Relaxed structures: In0.3125Ga0.6875As0.75Sb0.25/GaAs0.6875Sb0.3125 on InP(001)

Each layer is strained to the substrate's lattice, and an alloy is one quasirandom cell.

A superlattice of the two layers (As36Ga39In9Sb12), relaxed in r2SCAN:
96
Lattice="8.3226 0 0 0 8.3226 0 0 0 34.8936" pbc="T T T"
Ga 4.074 4.156 0.641
Ga 4.167 8.313 0.591
Ga 0.086 4.172 0.691
In 8.286 8.296 0.693
As 2.209 0.012 2.034
As 2.102 4.136 2.095
As 6.081 8.248 2.133
Sb 6.216 4.231 2.167
In 2.206 6.272 3.604
In 2.137 2.031 3.686
Ga 6.083 6.362 3.686
In 6.191 1.962 3.767
Sb 8.24 6.393 5.144
As 0.023 1.892 5.238
As 4.218 6.299 5.287
As 4.143 2.047 5.377
In 8.309 4.077 6.616
Ga 4.177 4.19 6.603
Ga 4.161 0 6.794
Ga 0.002 0.048 6.851
As 2.092 0.009 8.212
As 6.231 0.018 8.226
Sb 2.179 4.172 8.255
Sb 6.143 4.157 8.278
Ga 2.123 1.976 9.703
Ga 6.199 1.982 9.717
Ga 2.108 6.364 9.69
Ga 6.213 6.352 9.7
As 8.32 2.103 11.023
As 0.008 6.23 11.006
As 4.165 2.001 11.129
As 4.151 6.324 11.113
Ga 0.052 4.177 12.373
Ga 4.108 4.158 12.378
Ga 4.166 0.003 12.594
In 8.295 8.313 12.602
As 2.087 4.139 13.759
Sb 6.231 4.229 13.923
As 2.179 0.027 14.002
As 6.123 8.259 14.096
In 2.181 6.167 15.405
In 2.101 2.161 15.503
Ga 6.121 6.292 15.544
In 6.224 2.043 15.639
Sb 8.27 6.226 17.029
As 0.044 2.114 17.144
As 4.2 6.204 17.072
As 4.118 2.121 17.169
Ga 4.074 8.306 18.419
Ga 0.109 0.07 18.491
Ga 4.171 4.178 18.542
Ga 8.315 4.106 18.588
Sb 6.232 0.007 19.915
As 2.095 4.171 19.929
As 2.11 8.314 19.898
As 6.23 4.149 19.963
Ga 2.105 2.067 21.275
Ga 2.09 6.255 21.298
Ga 6.223 2.156 21.399
Ga 6.238 6.16 21.389
As 0.039 2.079 22.672
As 4.127 2.082 22.718
As 0.032 6.242 22.691
As 4.134 6.239 22.737
Ga 0.102 4.156 24.019
Ga 0.013 0.003 24.067
Ga 4.153 0.019 24.115
Ga 4.059 4.142 24.074
As 2.06 0.014 25.478
As 6.27 0.025 25.473
As 2.057 4.14 25.484
Sb 6.265 4.146 25.501
Ga 2.072 6.231 26.804
Ga 2.004 2.082 26.892
Ga 6.25 6.356 26.908
Ga 6.35 1.978 26.993
As 0.047 2.069 28.421
Sb 4.143 2.057 28.416
Sb 0.036 6.25 28.423
Sb 4.126 6.255 28.417
Ga 0.116 0.092 29.889
Ga 0.01 4.069 29.91
Ga 4.037 0.001 29.99
Ga 4.16 4.149 29.971
As 2.079 4.13 31.325
As 6.249 4.134 31.315
As 2.048 0.019 31.407
Sb 6.265 0.011 31.373
Ga 2.069 6.209 32.708
Ga 2.081 2.102 32.768
Ga 6.238 2.195 32.818
Ga 6.253 6.114 32.783
As 0.006 2.184 34.147
As 0.026 6.124 34.105
As 4.135 6.206 34.115
As 4.152 2.102 34.154
